Relaxed structures: P-3m1 HfSe2(0001) on F-43m GaP(111)B

4 cells of HfSe2(0001) on 4 of GaP(111)B, with [2-1-10] along [10-1]; the film is strained by +2.3% and +2.3% in the plane and −1.5% along its normal. The learned potential PET-MAD placed the film on the substrate, for up to three pairs of terminations. DFT then relaxed up to 6 Å on each side of the interface, with the rest of the substrate held and the rest of the film rigid, and the same atoms of each slab alone.

The interface (32 Ga, 16 Hf, 32 P and 32 Se atoms), relaxed in r2SCAN+rVV10:
112
Lattice="7.6854 0 0 -3.8427 6.6558 0 0 0 60.48" pbc="T T F"
Ga 1.921 1.27 6.672
Ga 0.139 4.359 6.67
Ga 3.709 4.362 6.67
P -0.211 2.099 6.772
P 4.053 2.099 6.772
P -1.918 5.549 6.841
P 1.922 5.79 6.774
Ga -0.006 2.216 9.163
Ga 3.852 2.216 9.164
Ga 1.924 5.557 9.165
Ga -1.919 5.549 9.252
P 3.851 0.005 9.99
P 7.681 0.006 9.99
P 1.923 3.329 9.978
P 5.765 3.322 9.99
Ga 0 0 12.333
Ga 3.843 0 12.333
Ga -1.921 3.328 12.333
Ga 1.921 3.328 12.333
P 1.921 1.109 13.118
P 5.764 1.109 13.118
P 0 4.437 13.118
P 3.843 4.437 13.118
Ga 1.921 1.109 15.471
Ga 5.764 1.109 15.471
Ga 0 4.437 15.471
Ga 3.843 4.437 15.471
P 0 2.219 16.255
P 3.843 2.219 16.255
P -1.921 5.546 16.255
P 1.921 5.546 16.255
Ga 0 2.219 18.608
Ga 3.843 2.219 18.608
Ga -1.921 5.546 18.608
Ga 1.921 5.546 18.608
P 0 0 19.393
P 3.843 0 19.393
P -1.921 3.328 19.393
P 1.921 3.328 19.393
Ga 0 0 21.746
Ga 3.843 0 21.746
Ga -1.921 3.328 21.746
Ga 1.921 3.328 21.746
P 1.921 1.109 22.53
P 5.764 1.109 22.53
P 0 4.437 22.53
P 3.843 4.437 22.53
Ga 1.99 1.069 24.884
Ga 5.691 1.068 24.884
Ga 3.841 4.437 24.936
Ga -0.002 4.521 24.884
P 0 2.218 25.313
P 3.843 2.221 25.782
P -1.925 5.544 25.781
P 1.925 5.544 25.78
Ga -0.003 2.219 27.53
Ga 3.838 2.089 28.219
Ga -1.814 5.612 28.219
Ga 1.811 5.608 28.218
P 0.001 0.144 28.796
P -1.797 3.254 28.795
P 1.796 3.253 28.797
P 0.003 6.652 29.216
Ga -0.003 2.218 30.055
Se 3.836 2.246 32.435
Se -1.945 5.546 32.435
Se 1.931 5.545 32.437
Se -0.006 2.226 32.525
Hf 3.836 0.008 33.95
Hf 1.972 3.369 33.995
Hf 5.7 3.37 33.994
Hf 3.836 6.598 33.995
Se 1.917 1.116 35.468
Se 5.76 1.118 35.469
Se -0.005 4.443 35.468
Se 3.838 4.444 35.565
Se 0.001 2.227 38.588
Se 3.843 2.227 38.588
Se -1.921 5.554 38.588
Se 1.922 5.554 38.588
Hf 0.001 0.009 40.103
Hf 3.843 0.009 40.103
Hf -1.921 3.336 40.103
Hf 1.922 3.336 40.103
Se 1.922 1.117 41.617
Se 5.765 1.117 41.617
Se 0.001 4.445 41.617
Se 3.844 4.445 41.617
Se 0.001 2.227 44.685
Se 3.843 2.227 44.685
Se -1.921 5.554 44.685
Se 1.922 5.554 44.685
Hf 0.001 0.009 46.199
Hf 3.843 0.009 46.199
Hf -1.921 3.336 46.199
Hf 1.922 3.336 46.199
Se 1.922 1.117 47.714
Se 5.765 1.117 47.714
Se 0.001 4.445 47.714
Se 3.844 4.445 47.714
Se -0.004 2.225 50.813
Se 3.839 2.225 50.813
Se -1.925 5.553 50.813
Se 1.917 5.553 50.813
Hf 1.914 3.326 52.324
Hf 5.757 3.326 52.324
Hf -0.007 6.654 52.324
Hf 3.836 6.654 52.324
Se 1.919 1.114 53.837
Se 5.762 1.114 53.837
Se -0.002 4.442 53.837
Se 3.841 4.442 53.837

The strained slab of P-3m1 HfSe2(0001) alone (16 Hf and 32 Se atoms), relaxed in r2SCAN+rVV10:
48
Lattice="7.6854 0 0 -3.8427 6.6558 0 0 0 34.56" pbc="T T F"
Se 0.004 2.239 6.579
Se 3.846 2.239 6.579
Se -1.918 5.567 6.579
Se 1.925 5.567 6.579
Hf 0.004 0.02 8.098
Hf 3.846 0.02 8.098
Hf -1.918 3.348 8.098
Hf 1.925 3.348 8.098
Se 1.925 1.129 9.618
Se 5.768 1.129 9.618
Se 0.004 4.457 9.618
Se 3.846 4.457 9.618
Se 0.008 2.23 12.719
Se 3.85 2.23 12.719
Se -1.914 5.558 12.719
Se 1.929 5.558 12.719
Hf 0.008 0.012 14.233
Hf 3.85 0.012 14.233
Hf -1.914 3.34 14.233
Hf 1.929 3.34 14.233
Se 1.929 1.121 15.748
Se 5.772 1.121 15.748
Se 0.008 4.448 15.748
Se 3.85 4.448 15.748
Se 0.008 2.23 18.816
Se 3.85 2.23 18.816
Se -1.914 5.558 18.816
Se 1.929 5.558 18.816
Hf 0.008 0.012 20.33
Hf 3.85 0.012 20.33
Hf -1.914 3.34 20.33
Hf 1.929 3.34 20.33
Se 1.929 1.121 21.845
Se 5.772 1.121 21.845
Se 0.008 4.448 21.845
Se 3.85 4.448 21.845
Se 0.003 2.228 24.944
Se 3.846 2.228 24.944
Se -1.919 5.556 24.944
Se 1.924 5.556 24.944
Hf 0 0.002 26.455
Hf 3.843 0.002 26.455
Hf -1.921 3.33 26.455
Hf 1.921 3.33 26.455
Se 1.926 1.117 27.968
Se 5.769 1.117 27.968
Se 0.005 4.445 27.968
Se 3.848 4.445 27.968

The interface (32 Ga, 16 Hf, 32 P and 32 Se atoms), relaxed in r2SCAN+rVV10:
112
Lattice="7.6854 0 0 -3.8427 6.6558 0 0 0 64" pbc="T T F"
P 3.844 4.443 7.441
Ga 3.846 2.469 8.956
Ga -2.137 5.426 8.963
Ga 2.137 5.429 8.961
P 3.84 0.002 9.427
Ga 0.003 2.227 9.756
P 1.94 3.34 10.05
P 3.843 6.647 10.05
P 5.75 3.339 10.053
Ga 3.841 0.005 11.975
Ga -0.001 0.017 12.386
Ga -1.903 3.321 12.388
Ga 1.908 3.322 12.387
P 1.972 1.081 13.046
P 5.71 1.078 13.046
P 0.001 4.501 13.046
P 3.844 4.438 13.091
Ga 1.921 1.109 15.411
Ga 5.764 1.109 15.411
Ga 0 4.437 15.411
Ga 3.843 4.437 15.411
P 0 2.219 16.196
P 3.843 2.219 16.196
P -1.921 5.546 16.196
P 1.921 5.546 16.196
Ga 0 2.219 18.549
Ga 3.843 2.219 18.549
Ga -1.921 5.546 18.549
Ga 1.921 5.546 18.549
P 0 0 19.333
P 3.843 0 19.333
P -1.921 3.328 19.333
P 1.921 3.328 19.333
Ga 0 0 21.686
Ga 3.843 0 21.686
Ga -1.921 3.328 21.686
Ga 1.921 3.328 21.686
P 1.921 1.109 22.471
P 5.764 1.109 22.471
P 0 4.437 22.471
P 3.843 4.437 22.471
Ga 1.921 1.109 24.824
Ga 5.764 1.109 24.824
Ga 0 4.437 24.824
Ga 3.843 4.437 24.824
P 0 2.219 25.608
P 3.843 2.219 25.608
P -1.921 5.546 25.608
P 1.921 5.546 25.608
Ga 0 2.202 27.961
Ga 3.843 2.219 27.98
Ga -1.936 5.554 27.961
Ga 1.936 5.554 27.961
P 0 0 28.711
P -1.89 3.346 28.759
P 1.89 3.345 28.759
P 0 6.62 28.758
Ga 0 0 31.048
Ga 3.843 0.479 31.056
Ga 2.337 3.088 31.057
Ga 5.35 3.088 31.057
P 1.861 1.074 32.052
P 5.824 1.074 32.053
P 3.843 4.506 32.053
Se 0.01 0.004 35.145
Se 3.853 0 35.148
Se -1.908 3.333 35.148
Se 1.929 3.333 35.148
Hf 0.01 2.222 36.672
Hf 3.853 2.222 36.656
Hf -1.911 5.55 36.672
Hf 1.932 5.55 36.672
Se 1.934 1.114 38.185
Se 5.772 1.114 38.185
Se 0.01 4.441 38.19
Se 3.853 4.439 38.186
Se 0.014 0.005 41.283
Se 3.857 0.005 41.283
Se -1.907 3.333 41.283
Se 1.936 3.333 41.283
Hf 0.014 2.224 42.798
Hf 3.856 2.224 42.798
Hf -1.908 5.552 42.798
Hf 1.935 5.552 42.798
Se 1.936 1.115 44.312
Se 5.778 1.115 44.312
Se 0.014 4.443 44.312
Se 3.857 4.443 44.312
Se 0.014 0.005 47.38
Se 3.857 0.005 47.38
Se -1.907 3.333 47.38
Se 1.936 3.333 47.38
Hf 0.014 2.224 48.895
Hf 3.856 2.224 48.895
Hf -1.908 5.552 48.895
Hf 1.935 5.552 48.895
Se 1.936 1.115 50.409
Se 5.778 1.115 50.409
Se 0.014 4.443 50.409
Se 3.857 4.443 50.409
Se 0.013 0 53.508
Se 3.856 0 53.508
Se -1.908 3.328 53.508
Se 1.935 3.328 53.508
Hf 0.018 2.213 55.019
Hf 3.861 2.213 55.019
Hf -1.903 5.541 55.019
Hf 1.94 5.541 55.019
Se 1.937 1.111 56.532
Se 5.78 1.111 56.532
Se 0.016 4.439 56.532
Se 3.859 4.439 56.532
